Crystal record: Ga4NbSe8 (C2/m)

Ga4NbSe8 was built from Ga4NbO8 (C2/m; itself a constructed crystal) by replacing O by Se.

Method
The geometry is from r2SCAN (VASP, 520 eV cutoff) under symmetry constraints. Values from PBEsol (VASP) and the machine-learned potential SevenNet-0 follow a separate relaxation.

Computing times, on virtual CPUs of a shared Intel Xeon server
Method | k-points | One run
r2SCAN (VASP) | 9×9×9 | not given
PBEsol (VASP) | 9×9×9 | not given
SevenNet-0 | n/a | under 1 s on 1 CPU
PBEsol+DMFT (w2dynamics) | 10×10×10 | 36 min on 16 CPUs
One run is the wall time to compute the 13-atom cell from scratch, at fixed geometry with those k-points, plus any analysis of its bands, orbitals and charges, which differs between methods. DMFT's k-points and times are for primitive cells, which can have fewer atoms, and one run covers its bands and all the iterations of its loop.

An atom moved by 1.0 Å as the cell relaxed, so its bonds may not be those that it was built with. The density of states is a broadened average over interpolated bands, and can be 20% or more from the value at the Fermi level itself.

Structure
data_Ga4NbSe8
_symmetry_space_group_name_H-M 'C2/m'
_symmetry_Int_Tables_number 12
_cell_length_a 17.191
_cell_length_b 3.707
_cell_length_c 12.89
_cell_angle_alpha 90
_cell_angle_beta 128.85
_cell_angle_gamma 90
loop_
_atom_site_label
_atom_site_fract_x
_atom_site_fract_y
_atom_site_fract_z
Se1 0.1495 0 0.7717
Se2 0.1615 0 0.239
Se3 0.3707 0 0.5347
Se4 0.4224 0 0.0565
Ga1 0.2072 0 0.6373
Ga2 0.4572 0 0.2723
Nb1 0 0 0

Stability
At 0 K, SevenNet-0 finds it unstable, with imaginary vibration in a supercell of 52 atoms (down to 63i cm⁻¹).

Properties
Property | Method and value
Formation energy (eV/atom) | r2SCAN gives −0.612, PBEsol gives −0.490, SevenNet-0 gives −0.525
Volume per atom (Å³) | r2SCAN gives 24.61, PBEsol gives 23.88, SevenNet-0 gives 25.38
Bulk modulus (GPa) | SevenNet-0 gives 35
Density of states within 0.4 eV of E_F (states/eV per atom) | r2SCAN gives 0.22, PBEsol gives 0.23

It has no band gap in r2SCAN, and the states at the Fermi level are mainly Nb d and Se p. Dynamical mean-field theory (PBEsol+DMFT in w2dynamics; U = 3.1 eV and J = 0.48 eV on Nb d; a static U of 3 eV on Se p) describes the paramagnet at 600 K. Such results depend on U and J, and some true Mott insulators stay metals. The paramagnet is a Fermi liquid. It has a mass enhancement of 1.3 and no large unscreened d moment.